Relaxed surfaces of Ti4WIr3 (Im-3m)

Miller indices refer to the conventional cell with roughly a = 6.2 Å. A slab's termination, or an adsorbate's site, needn't be the most stable one. Unless it was free, the lattice is the bulk crystal's, which may come from another functional.

A (110) slab (9 Ir, 12 Ti and 3 W atoms), relaxed in PBEsol with the first 8 atoms held:
24
Lattice="5.347 0 0 -1.7823 5.0412 0 0 0 25.6545" pbc="T T F"
Ir 0 0 11.736
Ti 2.674 0 11.736
Ti -0.891 2.521 11.736
W 1.782 2.521 11.736
Ti 0.891 1.26 13.919
Ir 3.565 1.26 13.919
Ir 0 3.781 13.919
Ti 2.674 3.781 13.919
Ti 2.674 0 7.317
Ti -0.891 2.521 7.317
W 0 0 7.455
Ir 1.782 2.521 7.539
Ti 0.894 1.264 9.526
Ti 2.671 3.777 9.526
Ir 3.577 1.252 9.562
Ir -0.012 3.79 9.562
W 0 0 16.079
Ti 2.674 0 16.134
Ti -0.891 2.521 16.134
Ir 1.782 2.521 16.099
Ir 3.596 1.238 18.134
Ir -0.032 3.803 18.134
Ti 0.876 1.239 18.344
Ti 2.688 3.802 18.344

A (211) slab (15 Ir, 20 Ti and 5 W atoms), relaxed in PBEsol with the first 16 atoms held:
40
Lattice="5.347 0 0 0 8.7316 0 0 0 26.0827" pbc="T T F"
Ir 0 0 11.151
Ti 2.674 0 11.151
W 0 4.366 11.151
Ti 2.674 4.366 11.151
Ti 0.891 2.183 12.411
Ir 3.565 2.183 12.411
Ti 0.891 6.549 12.411
Ir 3.565 6.549 12.411
W 1.782 0 13.672
Ti 4.456 0 13.672
Ir 1.782 4.366 13.672
Ti 4.456 4.366 13.672
Ir 0 2.183 14.932
Ti 2.674 2.183 14.932
Ir 0 6.549 14.932
Ti 2.674 6.549 14.932
Ti 2.583 2.203 7.42
Ti 2.583 6.528 7.42
Ir 5.253 2.174 7.616
Ir 5.253 6.557 7.616
Ti 0.882 0 8.495
W 3.489 0 8.597
Ti 0.757 4.366 8.558
Ir 3.386 4.366 8.686
Ir 1.806 2.17 9.912
Ti 4.454 2.177 9.874
Ir 1.806 6.561 9.912
Ti 4.454 6.555 9.874
Ti 0.918 0 16.215
Ir 3.609 0 16.162
Ti 0.921 4.366 16.215
W 3.572 4.366 16.154
Ir 1.934 2.187 17.451
Ti 4.531 2.196 17.527
Ir 1.934 6.544 17.451
Ti 4.531 6.535 17.527
W 0.071 0 18.518
Ir 0.016 4.366 18.461
Ti 2.866 0 18.621
Ti 2.755 4.366 18.612

A (321) slab (21 Ir, 28 Ti and 7 W atoms), relaxed in PBEsol with the first 24 atoms held:
56
Lattice="5.347 0 0 -1.7823 13.3378 0 0 0 25.4658" pbc="T T F"
Ti 0.891 3.334 10.67
Ir 3.565 3.334 10.67
Ir 0 10.003 10.67
Ti 2.674 10.003 10.67
Ir 1.782 0.953 11.495
Ti 4.456 0.953 11.495
Ti 0.891 7.622 11.495
W 3.565 7.622 11.495
Ir 1.782 5.24 12.32
Ti 4.456 5.24 12.32
Ti 0.891 11.909 12.32
Ir 3.565 11.909 12.32
W 0 2.858 13.145
Ti 2.674 2.858 13.145
Ti -0.891 9.527 13.145
Ir 1.782 9.527 13.145
Ti 0.891 0.476 13.97
Ir 3.565 0.476 13.97
Ir 0 7.145 13.97
Ti 2.674 7.145 13.97
Ti 0.891 4.763 14.796
Ir 3.565 4.763 14.796
W 0 11.432 14.796
Ti 2.674 11.432 14.796
Ti 0.852 6.146 7.458
Ti 2.601 12.848 7.482
Ir 3.577 6.078 7.632
Ir 0.027 12.766 7.632
Ti 4.427 3.761 8.156
Ti 0.863 10.449 8.152
W 1.687 3.831 8.271
Ir 3.435 10.545 8.347
Ti 2.616 1.448 8.919
Ti -1.002 8.132 8.895
Ir -0.105 1.415 9.042
Ir 1.672 8.076 9.078
Ti 2.675 5.722 9.847
Ti -0.919 12.388 9.835
Ir 0.009 5.72 9.878
W 1.753 12.389 9.895
Ir 1.844 2.366 15.578
Ti 4.472 2.381 15.624
Ir 3.574 9.02 15.589
Ti 0.902 9.056 15.621
Ir 0.099 0.005 16.426
W 1.822 6.666 16.458
Ti 0.956 13.297 16.542
Ti -0.879 6.624 16.601
Ir 0.056 4.227 17.095
Ir 1.869 10.92 17.098
Ti 2.7 4.325 17.346
Ti -0.821 11.031 17.299
Ir 0.019 8.655 17.813
W 3.558 1.993 17.902
Ti 1.032 1.916 17.978
Ti 2.729 8.604 18.021

A (111) slab (18 Ir, 24 Ti and 6 W atoms), relaxed in PBEsol with the first 20 atoms held:
48
Lattice="8.7316 0 0 4.3658 7.5618 0 0 0 25.434" pbc="T T F"
W 4.366 2.521 10.935
Ir 8.732 2.521 10.935
Ir 6.549 6.302 10.935
Ir 10.915 6.302 10.935
Ti 0 0 11.826
Ti 4.366 0 11.826
Ti 2.183 3.781 11.826
Ti 6.549 3.781 11.826
Ir 2.183 1.26 12.717
Ir 6.549 1.26 12.717
Ir 4.366 5.041 12.717
W 8.732 5.041 12.717
Ti 4.366 2.521 13.608
Ti 8.732 2.521 13.608
Ti 6.549 6.302 13.608
Ti 10.915 6.302 13.608
W 0 0 14.499
Ir 4.366 0 14.499
Ir 2.183 3.781 14.499
Ir 6.549 3.781 14.499
Ir 6.706 1.169 7.77
Ti 8.745 2.596 8.323
Ti 10.856 6.253 8.323
Ti 4.376 2.515 8.399
Ti 6.554 6.298 8.358
Ir 6.539 3.822 9.24
W 4.396 7.544 9.164
Ir 8.692 7.549 9.24
Ir 10.903 3.788 9.272
Ti 2.16 1.259 9.93
Ti 4.356 5.062 9.93
Ti 8.72 5.048 9.981
Ti 6.549 1.26 10.08
Ti 2.173 1.25 15.39
Ti 8.726 5.044 15.368
Ti 4.37 5.055 15.39
Ti 6.555 1.257 15.488
W 4.379 2.513 16.279
Ir 8.688 2.496 16.256
Ir 6.551 6.3 16.283
Ir 10.914 6.352 16.256
Ti 4.368 7.561 17.097
Ti 4.459 0.048 17.186
Ti 6.554 3.676 17.186
Ti 10.904 3.787 17.177
Ir 2.299 1.303 17.732
Ir 4.387 4.919 17.732
W 8.56 5.141 17.742
